Relaxed structures from a DFT study of these cases, among others:
- the reaction Al* + F* + HBr(g) → AlBr* + HF(g) at a top Al atom (originally bonded to 5 F) on α-AlF3(01-12) at its fivefold site
- the reaction AlBr* + 2 F* → Al vacancy + AlF2Br(g) at a top Al atom (originally bonded to 5 F) on α-AlF3(01-12) at its fivefold site
- the reaction Al* + 3 F* → Al vacancy + AlF3(g) at a top Al atom (originally bonded to 5 F) on α-AlF3(01-12) at its fivefold site
- the reaction Al* + 3 F* + HBr(g) → Al vacancy + AlF2Br(g) + HF(g) at a top Al atom (originally bonded to 5 F) on α-AlF3(01-12) at its fivefold site
- the vacancy left by removing a top Al atom (originally bonded to 5 F) and 3 F on α-AlF3(01-12) at its fivefold site
- the etch reaction AlF3(s) + HBr(g) → AlF2Br(g) + HF(g) of bulk AlF3 (R-3c)
- gaseous AlF2Br
- the reaction Al* + F* + SiBr4(g) → AlBr* + SiFBr3(g) at a top Al atom (originally bonded to 5 F) on α-AlF3(01-12) at its fivefold site

They can include metastable forms and reference structures, such as a clean host or a free molecule. Learned potentials proposed many of the starting structures, and made any amorphous part.

A slab (47 Al and 141 F atoms), relaxed in r2SCAN+rVV10 with the first 56 atoms held:
188
Lattice="13.872 0 0 0.5614 13.8607 0 0 0 30" pbc="T T F"
F 6.68 0.451 6
F 13.616 0.451 6.001
F 3.353 3.916 6
F 10.285 3.914 6.001
F 6.958 7.379 6.001
F 13.898 7.383 6
F 3.633 10.847 6
F 10.57 10.849 6
F 1.965 0.369 7.363
F 8.901 0.369 7.363
F 3.991 1.794 7.396
F 10.927 1.794 7.397
F 5.574 3.834 7.363
F 12.509 3.834 7.362
F 0.663 5.26 7.395
F 7.6 5.259 7.396
F 2.246 7.3 7.363
F 9.181 7.299 7.362
F 4.272 8.725 7.396
F 11.207 8.725 7.395
F 5.854 10.765 7.363
F 12.791 10.765 7.363
F 0.944 12.19 7.396
F 7.88 12.19 7.396
Al 0.153 0.141 7.579
Al 7.089 0.141 7.579
Al 3.762 3.606 7.579
Al 10.697 3.606 7.58
Al 0.434 7.072 7.579
Al 7.37 7.071 7.579
Al 4.042 10.536 7.579
Al 10.978 10.537 7.579
Al 3.605 0.18 7.966
Al 10.541 0.18 7.967
Al 0.277 3.646 7.966
Al 7.214 3.645 7.967
Al 3.886 7.111 7.966
Al 10.822 7.111 7.965
Al 0.559 10.576 7.966
Al 7.494 10.576 7.966
F 6.93 1.913 8.076
F 13.866 1.913 8.076
F 2.002 3.298 8.083
F 8.938 3.297 8.086
F 3.603 5.378 8.076
F 10.539 5.378 8.075
F 5.611 6.763 8.085
F 12.546 6.763 8.082
F 7.211 8.843 8.075
F 14.147 8.843 8.077
F 2.283 10.227 8.084
F 9.219 10.228 8.083
F 3.883 12.308 8.076
F 10.819 12.308 8.077
F 5.891 13.693 8.084
F 12.827 13.693 8.084
F 11.092 3.341 9.436
F 0.81 6.796 9.42
F 7.752 6.809 9.412
F 4.417 10.264 9.42
F 11.352 10.253 9.415
F 1.106 13.739 9.418
F 4.125 3.355 9.458
F 8.01 13.764 9.475
F 3.326 0.61 9.619
F 10.199 0.639 9.588
F 6.879 4.049 9.618
F 13.845 4.066 9.618
F 3.56 7.523 9.613
F 10.497 7.536 9.609
F 7.19 11.014 9.619
F 14.115 10.998 9.615
F 12.406 0.601 10.803
F 9.073 4.073 10.774
F 5.725 7.533 10.85
F 11.493 12.398 10.792
F 0.648 2.021 10.924
F 4.264 5.473 10.915
F 11.202 5.483 10.901
F 12.671 7.53 10.856
F 0.94 8.942 10.878
F 7.883 8.956 10.86
F 2.403 10.99 10.882
F 9.347 11 10.888
F 4.554 12.404 10.856
F 5.484 0.604 10.983
F 7.623 2.025 10.95
F 2.119 4.046 10.974
Al 0.271 0.268 11.136
Al 0.548 7.206 11.133
Al 7.477 7.227 11.119
Al 4.161 10.672 11.138
Al 11.095 10.674 11.129
Al 7.234 0.292 11.243
Al 3.9 3.733 11.201
Al 10.794 3.739 11.169
Al 10.693 0.271 11.259
Al 0.385 3.751 11.348
Al 7.38 3.766 11.35
Al 4.016 7.21 11.347
Al 10.954 7.218 11.33
Al 3.751 0.268 11.355
Al 0.693 10.668 11.351
Al 7.633 10.683 11.362
F 3.504 2.031 11.622
F 10.45 2.015 11.618
F 12.513 3.447 11.638
F 7.105 5.532 11.584
F 14.029 5.507 11.619
F 2.26 6.886 11.607
F 9.196 6.894 11.611
F 3.768 8.973 11.601
F 10.705 8.982 11.603
F 5.879 10.354 11.608
F 12.808 10.355 11.607
F 14.311 12.432 11.61
F 2.542 13.82 11.589
F 9.532 13.791 11.608
F 5.636 3.441 11.673
F 7.399 12.441 11.669
F 13.802 0.704 12.889
F 10.389 4.186 12.888
F 14.11 7.642 12.874
F 7.147 7.692 12.85
F 3.849 11.121 12.875
F 10.806 11.155 12.881
F 11.783 13.715 12.91
F 7.056 0.775 13.024
F 7.996 3.645 13.014
F 3.608 4.178 12.95
F 11.355 6.967 13.032
F 4.651 13.781 13.044
F 0.677 3.481 13.126
F 4.405 6.954 13.057
F 8.027 10.348 13.072
F 1.063 10.364 13.068
Al 9.237 4.381 14.23
F 9.194 0.56 14.309
F 4.103 2.091 14.301
F 9.318 7.74 14.302
F 2.101 0.53 14.368
F 8.016 5.692 14.428
F 2.371 7.574 14.427
F 4.55 9.058 14.411
F 11.493 9.07 14.444
F 6.007 11.013 14.406
F 12.935 11.03 14.431
F 1.195 12.476 14.399
F 8.193 12.461 14.366
Al 0.378 0.349 14.528
F 11.308 1.974 14.534
F 0.988 5.568 14.475
Al 0.629 7.308 14.525
Al 7.593 7.41 14.494
Al 4.263 10.794 14.526
Al 11.2 10.804 14.534
Al 10.919 0.357 14.574
Al 4.07 3.839 14.616
Al 7.406 0.303 14.726
Al 3.882 0.371 14.877
Al 0.673 3.777 14.887
F 5.701 3.915 14.899
F 10.454 5.548 14.891
Al 4.162 7.306 14.898
Al 11.042 7.281 14.852
Al 0.83 10.741 14.917
Al 7.766 10.79 14.921
F 5.644 0.109 14.958
F 12.853 6.943 15.04
F 0.34 1.999 15.149
F 3.808 5.547 15.082
F 5.986 6.997 15.055
F 0.475 8.95 15.138
F 2.625 10.444 15.084
F 9.591 10.507 15.131
F 11.116 12.518 15.144
F 12.629 0.005 15.165
F 7.435 9.009 15.175
F 4.132 12.42 15.153
F 2.377 3.578 15.278
F 9.046 3.262 15.4
F 13.358 4.225 15.926
F 7.67 0.868 16.243
F 3.539 0.812 16.446
F 10.742 7.64 16.446
F 3.9 7.725 16.486
F 0.54 11.166 16.499
F 7.48 11.224 16.496
